Relaxed structures: Fm-3m RbCl(100) on Pnma Rb2ZnCl4(001)

6 cells of RbCl(100) on 2 of Rb2ZnCl4(001), with [011] along [100]; the film is strained by +2.2% and −0.6% in the plane and +0.1% along its normal. The learned potential PET-MAD placed the film on the substrate, for up to three pairs of terminations. DFT then relaxed up to 6 Å on each side of the interface, with the rest of the substrate held and the rest of the film rigid, and the same atoms of each slab alone.

The interface (84 Cl, 60 Rb and 12 Zn atoms), relaxed in r2SCAN+rVV10:
156
Lattice="0 9.216 0 -14.2037 0 0 0 0 50.4" pbc="T T F"
Rb -8.856 4.99 7.241
Rb -1.754 4.99 7.241
Cl -10.598 7.662 7.43
Cl -7.145 7.68 7.408
Cl -3.496 7.662 7.43
Cl -0.044 7.68 7.408
Cl -8.887 1.891 8.06
Cl -1.785 1.891 8.06
Cl -12.449 4.457 8.143
Cl -5.347 4.457 8.143
Zn -12.431 6.722 8.309
Zn -5.33 6.722 8.309
Rb -12.424 1.099 8.422
Rb -5.323 1.099 8.422
Zn -8.881 2.568 10.216
Zn -1.779 2.568 10.216
Rb -8.871 8.078 10.398
Rb -1.769 8.078 10.398
Cl -8.89 4.805 10.494
Cl -1.788 4.805 10.494
Cl -12.442 7.486 10.472
Cl -5.34 7.486 10.472
Cl -14.188 1.645 11.231
Cl -10.672 1.634 11.23
Cl -7.086 1.645 11.231
Cl -3.571 1.634 11.23
Rb -12.426 4.444 11.528
Rb -5.324 4.444 11.528
Rb -12.428 9.06 13.394
Rb -5.326 9.06 13.394
Cl -14.166 6.257 13.656
Cl -10.691 6.257 13.656
Cl -7.064 6.257 13.656
Cl -3.589 6.257 13.656
Cl -8.877 0.176 14.518
Cl -1.776 0.176 14.518
Cl -12.428 2.929 14.478
Cl -5.326 2.929 14.478
Rb -8.877 3.449 14.582
Rb -1.776 3.449 14.582
Zn -8.877 7.151 14.647
Zn -1.776 7.151 14.647
Zn -12.428 2.065 16.58
Zn -5.326 2.065 16.58
Rb -12.428 5.767 16.645
Rb -5.326 5.767 16.645
Cl -8.877 6.287 16.748
Cl -1.776 6.287 16.748
Cl -12.428 9.04 16.709
Cl -5.326 9.04 16.709
Cl -10.615 2.959 17.57
Cl -7.14 2.959 17.57
Cl -3.513 2.959 17.57
Cl -0.038 2.959 17.57
Rb -8.877 0.156 17.832
Rb -1.776 0.156 17.832
Rb -8.861 4.908 19.74
Rb -1.781 4.906 19.715
Cl -7.114 7.729 20.124
Cl -3.499 7.706 20.095
Cl -0.018 7.697 20.091
Cl -10.621 7.706 20.163
Rb -12.45 1.3 20.527
Cl -5.372 4.565 20.516
Rb -5.267 1.289 20.554
Cl -8.934 1.861 20.635
Cl -1.77 1.86 20.607
Cl -12.383 4.55 20.612
Zn -12.447 6.754 21.117
Zn -5.293 6.759 21.084
Zn -8.849 2.369 22.838
Zn -1.755 2.528 22.804
Cl -1.914 4.763 23.016
Rb -8.857 7.937 23.002
Rb -1.694 8.042 23.094
Cl -8.809 4.628 23.188
Cl -12.493 7.212 23.319
Cl -5.278 7.203 23.279
Cl -14.06 1.564 23.521
Cl -7.012 1.346 23.623
Cl -3.578 1.454 23.578
Cl -10.617 1.342 23.765
Rb -5.388 4.082 23.763
Rb -12.165 4.105 23.864
Cl -1.471 8.228 26.57
Rb -13.22 1.234 26.694
Rb -8.561 1.331 26.691
Rb -3.839 1.277 26.806
Cl -1.393 3.646 26.785
Cl -11.002 3.718 26.816
Cl -6.121 3.678 26.818
Rb -8.532 5.871 26.841
Rb -3.774 5.987 26.8
Cl -10.815 8.144 26.8
Rb -13.326 6.054 26.871
Cl -6.237 8.178 26.857
Cl -13.277 1.285 29.997
Cl -8.548 1.347 30.005
Cl -3.806 1.306 30.05
Rb -1.429 3.606 30.03
Cl -3.791 5.935 30.025
Rb -10.877 8.231 30.05
Rb -1.451 8.244 30.018
Rb -10.938 3.616 30.062
Rb -6.161 3.619 30.07
Cl -8.547 5.891 30.062
Cl -13.294 5.955 30.058
Rb -6.203 8.228 30.062
Rb -13.279 1.311 33.311
Rb -8.544 1.311 33.311
Rb -3.81 1.311 33.311
Cl -10.912 3.615 33.311
Cl -6.177 3.615 33.311
Cl -1.442 3.615 33.311
Rb -13.279 5.918 33.311
Rb -8.544 5.918 33.311
Rb -3.81 5.918 33.311
Cl -10.912 8.222 33.311
Cl -6.177 8.222 33.311
Cl -1.442 8.222 33.311
Cl -13.279 1.311 36.59
Cl -8.544 1.311 36.59
Cl -3.81 1.311 36.59
Rb -10.912 3.615 36.59
Rb -6.177 3.615 36.59
Rb -1.442 3.615 36.59
Cl -13.279 5.918 36.59
Cl -8.544 5.918 36.59
Cl -3.81 5.918 36.59
Rb -10.912 8.222 36.59
Rb -6.177 8.222 36.59
Rb -1.442 8.222 36.59
Rb -13.268 1.319 39.873
Rb -8.533 1.319 39.873
Rb -3.799 1.319 39.873
Cl -10.917 3.615 39.878
Cl -6.182 3.615 39.878
Cl -1.448 3.615 39.878
Rb -13.268 5.927 39.873
Rb -8.533 5.927 39.873
Rb -3.799 5.927 39.873
Cl -10.917 8.223 39.878
Cl -6.182 8.223 39.878
Cl -1.448 8.223 39.878
Cl -13.28 1.309 43.136
Cl -8.546 1.309 43.136
Cl -3.811 1.309 43.136
Rb -10.912 3.615 43.134
Rb -6.178 3.615 43.134
Rb -1.443 3.615 43.134
Cl -13.28 5.917 43.136
Cl -8.546 5.917 43.136
Cl -3.811 5.917 43.136
Rb -10.912 8.223 43.134
Rb -6.178 8.223 43.134
Rb -1.443 8.223 43.134

The strained slab of Fm-3m RbCl(100) alone (36 Cl and 36 Rb atoms), relaxed in r2SCAN+rVV10:
72
Lattice="0 9.216 0 -14.2037 0 0 0 0 30.24" pbc="T T F"
Rb -13.285 1.319 6.945
Rb -8.551 1.321 6.949
Rb -3.816 1.319 6.95
Cl -10.919 3.624 6.943
Cl -6.185 3.624 6.941
Cl -1.452 3.626 6.941
Rb -8.55 5.921 6.949
Rb -3.815 5.926 6.945
Cl -10.923 8.233 6.938
Cl -6.184 8.232 6.939
Cl -1.449 8.232 6.946
Rb -13.287 5.93 6.953
Cl -13.282 1.311 10.188
Cl -8.548 1.314 10.191
Cl -3.815 1.311 10.189
Rb -10.916 3.613 10.193
Rb -6.177 3.614 10.193
Rb -1.443 3.611 10.193
Cl -13.28 5.919 10.19
Cl -8.548 5.92 10.188
Cl -3.815 5.918 10.188
Rb -10.909 8.223 10.194
Rb -6.181 8.222 10.194
Rb -1.446 8.22 10.193
Rb -13.281 1.305 13.477
Rb -8.546 1.305 13.477
Rb -3.812 1.305 13.477
Cl -10.913 3.609 13.477
Cl -6.179 3.609 13.477
Cl -1.444 3.609 13.477
Rb -13.281 5.913 13.477
Rb -8.546 5.913 13.477
Rb -3.812 5.913 13.477
Cl -10.913 8.217 13.477
Cl -6.179 8.217 13.477
Cl -1.444 8.217 13.477
Cl -13.281 1.305 16.756
Cl -8.546 1.305 16.756
Cl -3.812 1.305 16.756
Rb -10.913 3.609 16.756
Rb -6.179 3.609 16.756
Rb -1.444 3.609 16.756
Cl -13.281 5.913 16.756
Cl -8.546 5.913 16.756
Cl -3.812 5.913 16.756
Rb -10.913 8.217 16.756
Rb -6.179 8.217 16.756
Rb -1.444 8.217 16.756
Rb -13.269 1.314 20.039
Rb -8.535 1.314 20.039
Rb -3.8 1.314 20.039
Cl -10.919 3.609 20.043
Cl -6.184 3.609 20.043
Cl -1.449 3.609 20.043
Rb -13.269 5.922 20.039
Rb -8.535 5.922 20.039
Rb -3.8 5.922 20.039
Cl -10.919 8.217 20.043
Cl -6.184 8.217 20.043
Cl -1.449 8.217 20.043
Cl -13.282 1.303 23.302
Cl -8.548 1.303 23.302
Cl -3.813 1.303 23.302
Rb -10.914 3.609 23.3
Rb -6.179 3.609 23.3
Rb -1.445 3.609 23.3
Cl -13.282 5.911 23.302
Cl -8.548 5.911 23.302
Cl -3.813 5.911 23.302
Rb -10.914 8.217 23.3
Rb -6.179 8.217 23.3
Rb -1.445 8.217 23.3
